Relaxed structures from a DFT study of B on Al's site at the intrinsic stacking fault on (111) in AlAs (F-43m)

They can include metastable forms and reference structures, such as a clean host or a free molecule. Learned potentials proposed many of the starting structures, and made any amorphous part.

A guest at one site (Al95As96B), relaxed in r2SCAN:
192
Lattice="12.0466 -6.9551 0 0 13.9102 0 0 0 26.2534" pbc="T T T"
As 10.036 -3.475 2.444
As 0 0 2.445
As 4.017 0 2.445
As 2.008 3.478 2.445
As 6.028 3.48 2.444
As 2.008 10.429 2.444
As 6.025 -3.478 2.453
As 8.033 -0.001 2.453
As 10.038 3.478 2.453
As 0.001 6.957 2.453
As 4.016 6.957 2.453
As 8.031 6.955 2.453
Al 8.034 -4.638 3.277
Al 12.044 -4.634 3.262
Al 6.023 -1.158 3.272
Al 10.042 -1.16 3.276
Al 4.02 2.321 3.262
Al 8.03 2.317 3.277
Al 2.009 5.795 3.272
Al 6.022 5.796 3.276
Al 10.04 5.797 3.272
Al 0 9.277 3.277
Al 4.017 9.277 3.277
Al 2.009 12.748 3.262
As 8.037 -4.641 5.742
As 12.043 -4.634 5.722
As 6.024 -1.159 5.734
As 10.046 -1.161 5.741
As 4.02 2.321 5.722
As 8.026 2.314 5.742
As 2.008 5.797 5.734
As 6.017 5.794 5.741
As 10.039 5.796 5.734
As -0.001 9.282 5.742
As 4.017 9.282 5.742
As 2.008 12.747 5.722
Al 2.008 1.16 6.516
Al 10.049 -5.8 6.566
Al 4.016 -2.307 6.566
Al 8.033 -2.318 6.553
Al 6.014 1.155 6.566
Al 10.039 1.16 6.56
Al 0.01 4.632 6.566
Al 4.007 4.632 6.566
Al 8.03 4.637 6.553
Al 2.008 8.116 6.553
Al 6.024 8.115 6.56
Al 0.001 11.604 6.566
As 10.062 -5.804 9.033
As 4.012 -2.294 9.033
As 8.03 -2.317 9.011
As 2.008 1.159 8.965
As 6 1.151 9.033
As 10.039 1.16 9.022
As 0.019 4.622 9.033
As 3.997 4.622 9.033
As 8.032 4.638 9.011
As 2.008 8.113 9.011
As 6.023 8.115 9.022
As 0.004 11.617 9.033
Al 6.017 -3.469 9.84
Al 10.039 -3.477 9.834
Al 8.021 0.002 9.84
Al 6.023 3.478 9.833
Al 10.045 3.486 9.84
Al 0.004 6.946 9.84
Al 4.012 6.946 9.84
Al 8.041 6.957 9.84
Al 2.008 10.433 9.834
Al 0.047 0.028 9.888
Al 3.968 0.028 9.888
Al 2.008 3.423 9.887
As 10.023 -3.469 12.296
As 5.982 -3.443 12.305
As 7.98 0.018 12.305
As 6.038 3.486 12.296
As 10.079 3.512 12.305
As 0.009 6.903 12.305
As 4.005 6.903 12.305
As 8.081 6.973 12.305
As 2.007 10.415 12.296
As 0.233 0.135 12.383
As 3.782 0.134 12.383
As 2.007 3.208 12.383
Al 10.12 -5.777 13.123
Al 3.958 -2.258 13.123
Al 8.014 -2.309 13.123
B 2.007 1.159 13.112
Al 5.941 1.178 13.123
Al 10.038 1.159 13.113
Al 0.024 4.557 13.123
Al 3.99 4.557 13.123
Al 8.046 4.646 13.123
Al 2.007 8.095 13.123
Al 6.023 8.114 13.113
Al 0.056 11.653 13.123
As 2.007 1.158 15.3
As 10.04 -5.792 15.583
As 8.029 -2.319 15.587
As 12.043 -2.322 15.583
As 6.021 1.163 15.584
As 10.038 1.158 15.578
As 4.018 4.633 15.583
As 8.032 4.637 15.587
As 2.007 8.112 15.587
As 6.023 8.113 15.578
As 0.004 11.59 15.583
As 4.011 11.59 15.584
Al 0.034 0.019 16.324
Al 3.98 0.019 16.324
Al 2.007 3.437 16.324
Al 10.038 -3.478 16.404
Al 8.029 0.001 16.398
Al 12.045 -0.002 16.398
Al 6.023 3.477 16.404
Al 10.04 3.477 16.398
Al 4.016 6.953 16.398
Al 8.032 6.956 16.398
Al 2.007 10.431 16.405
Al 6.021 10.432 16.398
As 0.023 0.013 18.802
As 3.992 0.012 18.802
As 2.008 3.45 18.802
As 10.037 -3.477 18.862
As 8.028 0.003 18.856
As 12.044 -0.005 18.856
As 6.025 3.478 18.862
As 10.044 3.478 18.856
As 4.017 6.95 18.856
As 8.034 6.958 18.856
As 2.007 10.43 18.862
As 6.018 10.433 18.856
Al 6.004 -1.149 19.649
Al 2.008 5.773 19.648
Al 10.058 5.806 19.648
Al 8.028 -4.634 19.679
Al 2.008 -1.154 19.663
Al 10.034 -1.159 19.679
Al 0.005 2.315 19.662
Al 4.01 2.315 19.662
Al 8.034 2.321 19.679
Al 6.028 5.796 19.679
Al 0.001 9.269 19.679
Al 4.014 9.269 19.679
As 8.029 -4.636 22.139
As 2.008 -1.157 22.126
As 6.014 -1.154 22.117
As 10.037 -1.159 22.139
As 0.002 2.317 22.126
As 4.014 2.317 22.126
As 8.033 2.319 22.139
As 2.008 5.784 22.116
As 6.026 5.796 22.139
As 10.049 5.801 22.116
As 0.001 9.27 22.139
As 4.015 9.27 22.139
Al 8.022 -2.314 22.95
Al 8.04 4.641 22.95
Al 2.008 8.103 22.95
Al 10.041 -5.795 22.952
Al 4.014 -2.318 22.952
Al 2.008 1.159 22.954
Al 6.022 1.16 22.952
Al 10.039 1.159 22.962
Al 0 4.634 22.952
Al 4.016 4.634 22.952
Al 6.024 8.114 22.961
Al 0.002 11.592 22.952
As 10.039 -5.796 25.415
As 4.016 -2.319 25.415
As 8.026 -2.315 25.413
As 2.008 1.159 25.415
As 6.024 1.16 25.415
As 10.039 1.159 25.423
As 0 4.637 25.415
As 4.017 4.637 25.415
As 8.037 4.64 25.413
As 2.008 8.108 25.413
As 6.024 8.114 25.423
As 0.001 11.591 25.415
Al 6.023 -3.477 26.242
Al 10.036 -3.475 26.234
Al 0.001 0 26.237
Al 4.016 0 26.237
Al 8.031 0.001 26.243
Al 2.008 3.478 26.237
Al 6.028 3.48 26.234
Al 10.04 3.478 26.243
Al 0.001 6.954 26.242
Al 4.016 6.954 26.242
Al 8.033 6.956 26.243
Al 2.008 10.428 26.234

A guest at one site (Al95As96B), relaxed in r2SCAN:
192
Lattice="12.0466 -6.9551 0 0 13.9102 0 0 0 26.2534" pbc="T T T"
Al 6.03 -3.481 0
Al 6.018 3.474 0
Al 0 6.962 0
As 0 0 2.448
As 8.031 0 2.448
As 4.016 6.955 2.448
As 6.038 -3.486 2.466
As 10.04 -3.475 2.456
As 4.018 -0.002 2.456
As 2.008 3.48 2.456
As 6.009 3.469 2.466
As 10.037 3.476 2.456
As 0 6.972 2.466
As 8.029 6.953 2.456
As 2.01 10.432 2.456
Al 8.048 -4.647 3.301
Al 2.008 -1.159 3.269
Al 6.028 -1.163 3.274
Al 10.04 -1.154 3.274
Al 0 2.318 3.269
Al 3.999 2.308 3.301
Al 8.026 2.316 3.274
Al 2.007 5.801 3.274
Al 6.019 5.792 3.274
Al 10.04 5.796 3.269
Al 0 9.293 3.301
Al 4.021 9.272 3.274
As 2.01 -1.16 5.729
As 6.032 -1.165 5.733
As 10.04 -1.149 5.733
As 0 2.321 5.729
As 8.022 2.314 5.733
As 2.007 5.806 5.733
As 6.015 5.79 5.733
As 10.037 5.795 5.729
As 4.025 9.269 5.733
As 8.068 -4.658 5.775
As 3.979 2.297 5.775
As 0 9.316 5.775
Al 4.019 -2.32 6.543
Al 0 4.641 6.543
Al 8.028 4.635 6.543
Al 10.089 -5.825 6.608
Al 8.042 -2.326 6.557
Al 1.958 1.13 6.608
Al 6.012 1.153 6.557
Al 10.04 1.172 6.557
Al 4.005 4.629 6.557
Al 2.007 8.127 6.557
Al 6.035 8.109 6.557
Al 0 11.649 6.608
As 4.029 -2.326 8.998
As 8.072 -2.349 9.014
As 5.976 1.139 9.014
As 10.045 1.21 9.014
As 3.975 4.606 9.014
As 8.018 4.629 8.998
As 0 4.652 8.998
As 6.071 8.094 9.014
As 2.002 8.165 9.014
As 10.268 -5.928 9.096
As 1.778 1.027 9.096
As 0 11.857 9.096
Al 6.04 -3.487 9.825
Al 10.095 -3.538 9.832
B 0 0 9.82
Al 3.936 -0.018 9.832
Al 8.031 0 9.828
Al 1.952 3.418 9.832
Al 6.007 3.468 9.825
Al 10.063 3.556 9.832
Al 8.111 6.937 9.832
Al 0 6.974 9.825
Al 4.016 6.955 9.828
Al 1.984 10.511 9.832
As 0 0 12.014
As 6.023 -3.477 12.29
As 10.041 -3.476 12.292
As 4.016 -0.003 12.292
As 8.031 0 12.293
As 2.006 3.479 12.292
As 6.024 3.478 12.29
As 10.037 3.479 12.292
As 0 6.955 12.29
As 4.016 6.955 12.293
As 8.031 6.952 12.292
As 2.01 10.434 12.292
Al 10.073 -5.816 13.041
Al 1.974 1.139 13.041
Al 0 11.632 13.041
Al 4.016 -2.318 13.115
Al 8.03 -2.32 13.114
Al 6.022 1.161 13.114
Al 10.041 1.159 13.114
Al 0 4.636 13.115
Al 4.017 4.635 13.114
Al 8.031 4.637 13.115
Al 2.006 8.114 13.114
Al 6.024 8.116 13.114
As 10.06 -5.808 15.527
As 1.988 1.147 15.528
As 0.001 11.615 15.527
As 4.02 -2.321 15.579
As 8.035 -2.321 15.58
As 6.02 1.157 15.58
As 10.04 1.163 15.58
As 0.001 4.641 15.579
As 4.013 4.634 15.58
As 8.028 4.635 15.579
As 2.008 8.118 15.58
As 6.027 8.113 15.58
Al 6.027 -3.479 16.4
Al 10.045 -3.492 16.38
Al 0.001 0 16.396
Al 4.002 0.002 16.38
Al 8.032 0 16.399
Al 2.003 3.464 16.38
Al 6.021 3.476 16.4
Al 10.049 3.489 16.38
Al 0.001 6.958 16.4
Al 4.016 6.955 16.399
Al 8.046 6.957 16.38
Al 1.999 10.444 16.38
As 10.04 -3.485 18.845
As 4.01 0.003 18.845
As 2.008 3.47 18.845
As 10.045 3.481 18.845
As 8.038 6.958 18.845
As 2.003 10.436 18.845
As 6.023 -3.477 18.859
As 0.001 0 18.856
As 8.032 0 18.859
As 6.025 3.478 18.859
As 0.001 6.954 18.859
As 4.016 6.955 18.859
Al 8.033 -4.638 19.676
Al 2.008 -1.159 19.677
Al 6.019 -1.156 19.673
Al 10.039 -1.165 19.673
Al 0.001 2.318 19.677
Al 4.015 2.318 19.676
Al 8.037 2.321 19.673
Al 2.008 5.79 19.673
Al 6.029 5.799 19.673
Al 10.04 5.796 19.677
Al 0.001 9.275 19.676
Al 4.011 9.276 19.673
As 8.032 -4.637 22.137
As 2.009 -1.16 22.14
As 6.021 -1.158 22.137
As 10.04 -1.162 22.137
As 0 2.319 22.14
As 4.016 2.318 22.137
As 8.034 2.32 22.137
As 2.008 5.793 22.137
As 6.026 5.797 22.137
As 10.038 5.795 22.14
As 0 9.274 22.137
As 4.014 9.275 22.137
Al 10.039 -5.796 22.961
Al 4.017 -2.319 22.966
Al 8.03 -2.319 22.958
Al 2.009 1.159 22.961
Al 6.025 1.16 22.958
Al 10.04 1.158 22.958
Al 0.001 4.637 22.966
Al 4.018 4.637 22.958
Al 8.031 4.636 22.966
Al 2.008 8.113 22.958
Al 6.023 8.115 22.958
Al 0.001 11.591 22.961
As 10.038 -5.796 25.423
As 4.019 -2.321 25.43
As 8.031 -2.319 25.421
As 2.009 1.159 25.423
As 6.023 1.159 25.421
As 10.04 1.159 25.421
As 0 4.641 25.43
As 4.016 4.636 25.421
As 8.028 4.634 25.43
As 2.008 8.114 25.421
As 6.024 8.114 25.421
As 0 11.591 25.423
Al 10.038 -3.477 26.246
Al 0 0 26.241
Al 4.017 0 26.246
Al 8.032 0 26.241
Al 2.009 3.478 26.246
Al 10.039 3.476 26.246
Al 4.016 6.955 26.241
Al 8.03 6.956 26.246
Al 2.008 10.431 26.246

A guest at one site (Al95As96B), relaxed in r2SCAN:
192
Lattice="12.0466 -6.9551 0 0 13.9102 0 0 0 26.2534" pbc="T T T"
As 6.018 -3.474 2.438
As 10.039 -3.477 2.44
As 0 0 2.441
As 4.016 0.001 2.44
As 8.031 0 2.449
As 2.009 3.478 2.44
As 6.029 3.481 2.438
As 10.039 3.477 2.44
As 0 6.949 2.438
As 4.016 6.955 2.449
As 8.031 6.956 2.44
As 2.008 10.433 2.44
Al 8.028 -4.634 3.259
Al 2.009 -1.159 3.262
Al 6.022 -1.159 3.269
Al 10.04 -1.161 3.268
Al 0 2.319 3.262
Al 4.02 2.321 3.259
Al 8.033 2.32 3.268
Al 2.008 5.795 3.268
Al 6.025 5.797 3.268
Al 10.039 5.796 3.262
Al 0 9.27 3.259
Al 4.015 9.275 3.268
As 8.027 -4.634 5.722
As 2.009 -1.159 5.724
As 6.022 -1.16 5.732
As 10.04 -1.159 5.732
As 0 2.32 5.724
As 4.019 2.321 5.722
As 8.03 2.32 5.732
As 2.006 5.796 5.732
As 6.024 5.795 5.732
As 10.038 5.796 5.724
As 0 9.269 5.722
As 4.016 9.275 5.732
Al 10.035 -5.794 6.539
Al 2.011 1.161 6.539
Al 0 11.588 6.539
Al 4.013 -2.317 6.557
Al 8.033 -2.319 6.554
Al 6.022 1.158 6.554
Al 10.038 1.161 6.554
Al 0 4.635 6.556
Al 4.014 4.636 6.554
Al 8.033 4.638 6.556
Al 2.008 8.116 6.554
Al 6.025 8.114 6.554
As 10.035 -5.794 8.997
As 4.011 -2.316 9.021
As 8.035 -2.32 9.017
As 2.01 1.161 8.997
As 6.018 1.156 9.017
As 10.038 1.165 9.017
As -0.001 4.632 9.02
As 4.01 4.635 9.017
As 8.035 4.639 9.02
As 2.008 8.12 9.017
As 6.027 8.112 9.017
As -0.001 11.589 8.997
Al 6.023 -3.477 9.838
Al -0.001 0 9.8
Al 8.031 0 9.843
Al 6.023 3.478 9.838
Al -0.001 6.955 9.838
Al 4.015 6.955 9.843
Al 10.04 -3.487 9.852
Al 4.005 0.004 9.852
Al 2.005 3.468 9.852
Al 10.046 3.484 9.852
Al 8.04 6.959 9.852
Al 2 10.439 9.852
As 6.022 -3.478 12.304
As 10.042 -3.503 12.326
As 0 -0.001 12.257
As 3.991 0.009 12.327
As 8.031 0 12.313
As 2.004 3.452 12.327
As 6.024 3.478 12.304
As 10.059 3.493 12.327
As 0 6.954 12.304
As 4.015 6.955 12.313
As 8.055 6.965 12.327
As 1.987 10.448 12.327
Al 4.013 -2.318 13.129
Al 8.036 -2.327 13.13
Al 6.013 1.158 13.13
Al 10.043 1.167 13.13
Al 0 4.634 13.128
Al 4.01 4.628 13.13
Al 8.033 4.637 13.129
Al 2.003 8.122 13.13
Al 6.033 8.113 13.13
Al 10.087 -5.824 13.182
Al 1.958 1.13 13.182
Al 0 11.648 13.183
As 8.069 -2.352 15.595
As 4.027 -2.326 15.593
As 5.976 1.143 15.596
As 10.049 1.208 15.596
As 0.001 4.649 15.592
As 3.978 4.603 15.596
As 8.021 4.63 15.593
As 6.071 8.098 15.596
As 1.998 8.163 15.595
As 10.272 -5.931 15.678
As 1.776 1.024 15.678
As 0.001 11.86 15.678
Al 6.038 -3.486 16.407
Al 10.09 -3.542 16.408
B 0.001 -0.001 16.408
Al 3.936 -0.012 16.408
Al 8.031 -0.001 16.397
Al 1.958 3.413 16.408
Al 6.01 3.469 16.407
Al 10.07 3.552 16.408
Al 8.112 6.943 16.408
Al 0.001 6.971 16.407
Al 4.016 6.954 16.397
Al 1.979 10.507 16.408
As 0.001 -0.001 18.579
As 6.027 -3.48 18.864
As 10.04 -3.48 18.86
As 4.016 0 18.86
As 8.032 -0.001 18.854
As 2.009 3.476 18.86
As 6.022 3.475 18.863
As 10.041 3.477 18.86
As 0.001 6.957 18.863
As 4.017 6.954 18.854
As 8.033 6.955 18.86
As 2.008 10.432 18.86
Al 1.975 -1.14 19.602
Al 0.001 2.278 19.603
Al 10.074 5.815 19.603
Al 8.035 -4.639 19.681
Al 6.025 -1.16 19.675
Al 10.04 -1.16 19.675
Al 4.015 2.316 19.681
Al 8.032 2.318 19.675
Al 2.009 5.796 19.675
Al 6.025 5.795 19.675
Al 0.001 9.275 19.681
Al 4.017 9.273 19.675
As 8.032 -4.637 22.139
As 6.022 -1.156 22.134
As 10.038 -1.163 22.134
As 1.986 -1.146 22.081
As 0.001 2.291 22.081
As 4.017 2.318 22.139
As 8.036 2.318 22.134
As 2.01 5.792 22.134
As 6.027 5.799 22.134
As 10.063 5.809 22.081
As 0.001 9.273 22.139
As 4.013 9.274 22.134
Al 10.045 -5.799 22.942
Al 3.998 -2.308 22.926
Al 2.004 1.156 22.942
Al 0.001 4.615 22.926
Al 8.051 4.647 22.926
Al 0.001 11.597 22.942
Al 8.029 -2.318 22.956
Al 6.027 1.162 22.956
Al 10.041 1.155 22.956
Al 4.02 4.637 22.956
Al 2.008 8.111 22.956
Al 6.022 8.117 22.956
As 10.042 -5.797 25.405
As 4.007 -2.313 25.394
As 8.03 -2.317 25.417
As 2.007 1.158 25.405
As 6.026 1.161 25.417
As 10.04 1.157 25.417
As 0.001 4.625 25.394
As 4.019 4.638 25.417
As 8.042 4.642 25.394
As 2.008 8.112 25.417
As 6.022 8.116 25.417
As 0.001 11.594 25.405
Al 6.015 -3.472 26.228
Al 10.04 -3.48 26.23
Al 0.001 0 26.233
Al 4.015 0.001 26.23
Al 8.032 0 26.241
Al 2.009 3.476 26.23
Al 6.033 3.483 26.228
Al 10.042 3.479 26.23
Al 0.001 6.945 26.228
Al 4.017 6.955 26.24
Al 8.034 6.956 26.23
Al 2.007 10.434 26.23

A guest at one site (Al95As96B), relaxed in r2SCAN:
192
Lattice="12.0466 -6.9551 0 0 13.9102 0 0 0 26.2534" pbc="T T T"
As 6.02 -3.477 2.438
As 10.039 -3.477 2.442
As 0.023 0.013 2.385
As 3.993 0.013 2.385
As 8.029 0.003 2.438
As 2.008 3.451 2.385
As 6.024 3.478 2.442
As 10.043 3.478 2.438
As -0.001 6.952 2.438
As 4.017 6.952 2.438
As 8.034 6.958 2.438
As 2.008 10.433 2.442
Al 2.008 -1.153 3.245
Al 6.005 -1.148 3.231
Al 0.006 2.315 3.245
Al 4.011 2.315 3.245
Al 2.008 5.775 3.231
Al 10.058 5.807 3.231
Al 8.03 -4.634 3.26
Al 10.036 -1.159 3.26
Al 8.033 2.321 3.26
Al 6.027 5.796 3.26
Al 0.002 9.271 3.26
Al 4.015 9.271 3.26
As 8.03 -4.636 5.72
As 2.008 -1.157 5.709
As 6.015 -1.154 5.699
As 10.038 -1.159 5.72
As 0.003 2.317 5.709
As 4.014 2.317 5.709
As 8.033 2.319 5.72
As 2.008 5.785 5.699
As 6.026 5.796 5.72
As 10.049 5.801 5.699
As 0.001 9.271 5.72
As 4.016 9.272 5.72
Al 10.042 -5.795 6.534
Al 4.014 -2.317 6.534
Al 8.024 -2.314 6.531
Al 2.008 1.159 6.537
Al 6.022 1.16 6.534
Al 10.04 1.159 6.543
Al 0.001 4.634 6.534
Al 4.016 4.634 6.534
Al 8.04 4.641 6.531
Al 2.008 8.105 6.531
Al 6.024 8.114 6.543
Al 0.002 11.593 6.534
As 10.04 -5.797 8.997
As 4.016 -2.318 8.997
As 8.028 -2.317 8.994
As 2.008 1.159 8.999
As 6.024 1.159 8.997
As 10.039 1.159 9.004
As 0.001 4.636 8.997
As 4.016 4.636 8.997
As 8.035 4.638 8.994
As 2.008 8.11 8.994
As 6.024 8.114 9.004
As 0.001 11.592 8.997
Al 6.024 -3.476 9.829
Al 10.038 -3.477 9.822
Al 0.001 0 9.827
Al 4.016 0 9.827
Al 8.03 -0.001 9.829
Al 2.008 3.477 9.827
Al 6.026 3.478 9.822
Al 10.04 3.479 9.829
Al 0.002 6.954 9.829
Al 4.015 6.954 9.829
Al 8.033 6.954 9.829
Al 2.008 10.431 9.822
As 6.026 -3.476 12.3
As 10.04 -3.478 12.293
As -0.001 -0.001 12.296
As 4.017 -0.001 12.296
As 8.031 -0.003 12.3
As 2.008 3.478 12.296
As 6.023 3.477 12.293
As 10.037 3.479 12.3
As 0.003 6.956 12.3
As 4.013 6.956 12.3
As 8.032 6.952 12.3
As 2.008 10.433 12.293
Al 10.039 -5.795 13.125
Al 4.015 -2.319 13.125
Al 8.037 -2.322 13.133
Al 2.008 1.159 13.121
Al 6.024 1.16 13.125
Al 10.039 1.159 13.123
Al -0.001 4.636 13.125
Al 4.017 4.636 13.125
Al 8.026 4.633 13.133
Al 2.008 8.12 13.133
Al 6.024 8.114 13.123
Al 0.001 11.591 13.125
As 4.018 -2.319 15.595
As 8.046 -2.327 15.606
As 2.008 1.159 15.589
As 6.025 1.157 15.595
As 10.039 1.159 15.59
As 0.001 4.639 15.595
As 4.015 4.639 15.595
As 8.016 4.628 15.606
As 12.045 4.636 15.595
As 2.008 8.132 15.606
As 6.024 8.114 15.59
As 10.038 8.112 15.595
Al 6.029 -3.479 16.414
Al 10.057 -3.488 16.44
Al 0.001 0 16.409
Al 4.015 0 16.409
Al 8.035 -0.004 16.414
Al 2.008 3.477 16.409
Al 6.006 3.467 16.44
Al 10.034 3.476 16.414
Al 0.002 6.96 16.414
Al 4.014 6.96 16.414
Al 8.028 6.951 16.414
Al 2.008 10.453 16.44
As 6.033 -3.481 18.873
As 10.076 -3.499 18.914
As 4.018 -0.001 18.868
As 8.039 -0.006 18.873
As 2.008 3.48 18.868
As 5.986 3.456 18.914
As 10.03 3.474 18.873
As 8.024 6.949 18.873
As 0.002 6.965 18.873
As 4.014 6.965 18.873
As 12.045 6.954 18.868
As 2.008 10.476 18.914
Al 8.043 -4.642 19.695
Al 6.026 -1.161 19.686
Al 10.049 -1.166 19.694
Al 2.008 -1.101 19.748
Al 0.051 2.289 19.748
Al 3.965 2.289 19.748
Al 8.02 2.313 19.695
Al 2.008 5.799 19.686
Al 6.014 5.789 19.694
Al 10.036 5.794 19.686
Al 0.002 9.286 19.695
Al 4.015 9.286 19.695
As 6.033 -1.165 22.144
As 2.008 5.807 22.144
As 10.029 5.791 22.144
As 8.077 -4.655 22.152
As 10.077 -1.189 22.152
As 2.008 -0.895 22.237
As 0.229 2.187 22.237
As 3.787 2.187 22.237
As 7.986 2.301 22.152
As 5.985 5.766 22.152
As 0.007 9.322 22.152
As 4.009 9.322 22.152
Al 10.118 -5.807 22.965
Al 8.046 -2.326 22.959
Al 3.987 -2.244 22.965
Al 5.945 1.148 22.965
B 2.008 1.16 22.962
Al 10.039 1.16 22.958
Al 0.05 4.575 22.965
Al 3.966 4.575 22.965
Al 8.017 4.629 22.959
Al 2.008 8.131 22.959
Al 6.024 8.115 22.958
Al 0.03 11.666 22.965
As 2.008 1.159 25.135
As 10.039 -5.795 25.418
As 4.016 -2.318 25.418
As 8.034 -2.319 25.417
As 6.024 1.16 25.418
As 10.039 1.159 25.415
As 0 4.637 25.418
As 4.016 4.637 25.418
As 8.029 4.636 25.417
As 2.008 8.117 25.417
As 6.024 8.114 25.415
As 0.001 11.592 25.418
Al 6.025 -3.477 26.233
Al 10.041 -3.478 26.236
Al 0.035 0.02 26.159
Al 3.981 0.02 26.159
Al 8.032 -0.001 26.233
Al 2.008 3.438 26.159
Al 6.022 3.477 26.236
Al 10.038 3.478 26.233
Al 0.001 6.956 26.233
Al 4.015 6.956 26.233
Al 8.031 6.954 26.233
Al 2.008 10.435 26.236

A guest at one site (Al95As96B), relaxed in r2SCAN:
192
Lattice="12.0466 -6.9551 0 0 13.9102 0 0 0 26.2534" pbc="T T T"
As 0 0.001 2.161
As 6.026 -3.478 2.443
As 10.039 -3.477 2.443
As 4.015 0.001 2.443
As 8.031 0.001 2.44
As 2.008 3.478 2.443
As 6.021 3.478 2.443
As 10.039 3.479 2.443
As 0 6.959 2.443
As 4.016 6.956 2.44
As 8.032 6.956 2.443
As 2.008 10.434 2.443
Al 1.973 -1.138 3.186
Al 0 2.28 3.186
Al 10.074 5.817 3.186
Al 8.033 -4.637 3.261
Al 6.024 -1.159 3.258
Al 10.04 -1.157 3.258
Al 4.014 2.318 3.261
Al 8.03 2.32 3.258
Al 2.007 5.798 3.258
Al 6.023 5.796 3.258
Al 0 9.277 3.261
Al 4.017 9.275 3.258
As 8.032 -4.636 5.72
As 6.022 -1.156 5.717
As 10.039 -1.161 5.717
As 1.986 -1.145 5.664
As 0.001 2.293 5.664
As 4.016 2.319 5.72
As 8.035 2.32 5.717
As 2.009 5.793 5.717
As 6.026 5.799 5.717
As 10.062 5.81 5.664
As 0.001 9.275 5.72
As 4.013 9.275 5.717
Al 10.045 -5.798 6.525
Al 3.998 -2.307 6.51
Al 8.029 -2.317 6.538
Al 2.003 1.157 6.525
Al 6.026 1.163 6.538
Al 10.041 1.158 6.538
Al 0.001 4.616 6.51
Al 4.019 4.637 6.538
Al 8.05 4.648 6.51
Al 2.007 8.113 6.538
Al 6.023 8.118 6.538
Al 0.001 11.599 6.525
As 10.042 -5.797 8.988
As 4.007 -2.313 8.978
As 8.031 -2.318 8.998
As 2.006 1.158 8.988
As 6.025 1.161 8.998
As 10.04 1.159 8.998
As 0.001 4.627 8.978
As 4.018 4.637 8.998
As 8.041 4.643 8.978
As 2.008 8.114 8.998
As 6.023 8.116 8.998
As 0.001 11.595 8.988
Al 6.017 -3.473 9.816
Al 10.041 -3.48 9.82
Al 0.001 0 9.822
Al 4.014 0.001 9.82
Al 8.032 0.001 9.825
Al 2.008 3.476 9.82
Al 6.032 3.482 9.816
Al 10.042 3.48 9.82
Al 0.001 6.947 9.816
Al 4.017 6.956 9.825
Al 8.035 6.956 9.82
Al 2.007 10.435 9.82
As 6.021 -3.476 12.287
As 10.041 -3.478 12.29
As 0.001 0 12.291
As 4.015 -0.001 12.29
As 8.032 0 12.294
As 2.007 3.477 12.29
As 6.027 3.479 12.287
As 10.039 3.478 12.29
As 0.001 6.951 12.287
As 4.016 6.955 12.293
As 8.032 6.954 12.29
As 2.009 10.433 12.29
Al 10.039 -5.796 13.119
Al 4.016 -2.319 13.123
Al 8.03 -2.32 13.117
Al 2.008 1.159 13.119
Al 6.023 1.161 13.117
Al 10.041 1.159 13.117
Al 0 4.636 13.124
Al 4.017 4.635 13.117
Al 8.032 4.636 13.124
Al 2.006 8.114 13.117
Al 6.024 8.116 13.117
Al 0 11.591 13.119
As 10.038 -5.796 15.588
As 4.019 -2.32 15.595
As 8.031 -2.319 15.586
As 2.008 1.16 15.588
As 6.022 1.16 15.586
As 10.04 1.16 15.587
As 0 4.641 15.595
As 4.015 4.636 15.587
As 8.027 4.635 15.595
As 2.007 8.115 15.586
As 6.024 8.115 15.586
As 0 11.591 15.588
Al 6.029 -3.481 16.418
Al 10.038 -3.477 16.411
Al 0 0 16.407
Al 4.016 0.001 16.411
Al 8.031 0 16.405
Al 2.008 3.478 16.411
Al 6.017 3.474 16.418
Al 10.039 3.477 16.412
Al 0 6.962 16.418
Al 4.016 6.955 16.405
Al 8.031 6.956 16.411
Al 2.008 10.432 16.411
As 6.037 -3.485 18.883
As 10.039 -3.475 18.874
As -0.001 0 18.867
As 4.016 -0.001 18.873
As 8.03 0.001 18.866
As 2.006 3.48 18.874
As 6.008 3.469 18.883
As 10.036 3.478 18.874
As -0.001 6.973 18.883
As 4.015 6.956 18.866
As 8.029 6.954 18.874
As 2.009 10.433 18.873
Al 8.047 -4.646 19.718
Al 2.006 -1.158 19.688
Al 6.026 -1.162 19.691
Al 10.04 -1.153 19.691
Al -0.001 2.318 19.688
Al 3.997 2.309 19.719
Al 8.025 2.318 19.691
Al 2.006 5.802 19.691
Al 6.019 5.793 19.691
Al 10.039 5.797 19.688
Al -0.001 9.294 19.718
Al 4.02 9.273 19.691
As 12.045 -4.634 22.148
As 2.009 -1.16 22.147
As 10.036 5.796 22.148
As 8.067 -4.657 22.192
As 6.03 -1.164 22.151
As 10.039 -1.148 22.151
As 3.977 2.298 22.192
As 8.021 2.316 22.151
As 12.045 2.362 22.192
As 2.005 5.807 22.151
As 6.015 5.791 22.151
As 4.024 9.271 22.151
Al 10.088 -5.824 23.028
Al 4.018 -2.319 22.964
Al 8.04 -2.325 22.973
Al 1.956 1.131 23.027
Al 6.011 1.155 22.973
Al 10.039 1.173 22.973
Al -0.001 4.641 22.965
Al 4.004 4.63 22.973
Al 8.027 4.636 22.965
Al 2.005 8.128 22.973
Al 6.034 8.11 22.973
Al -0.001 11.651 23.027
As 4.025 -2.323 25.422
As 8.069 -2.347 25.431
As 5.977 1.143 25.431
As 10.045 1.209 25.431
As -0.001 4.649 25.422
As 3.976 4.608 25.431
As 8.021 4.633 25.422
As 6.068 8.097 25.431
As 2 8.164 25.431
As 10.266 -5.926 25.517
As 1.778 1.028 25.516
As -0.001 11.857 25.516
Al 6.037 -3.484 26.238
Al 10.088 -3.538 26.245
B -0.001 0.002 26.241
Al 3.936 -0.011 26.245
Al 8.03 0.002 26.236
Al 1.957 3.416 26.244
Al 6.008 3.471 26.238
Al 10.067 3.553 26.244
Al 8.109 6.944 26.245
Al -0.001 6.973 26.238
Al 4.015 6.957 26.236
Al 1.978 10.509 26.244
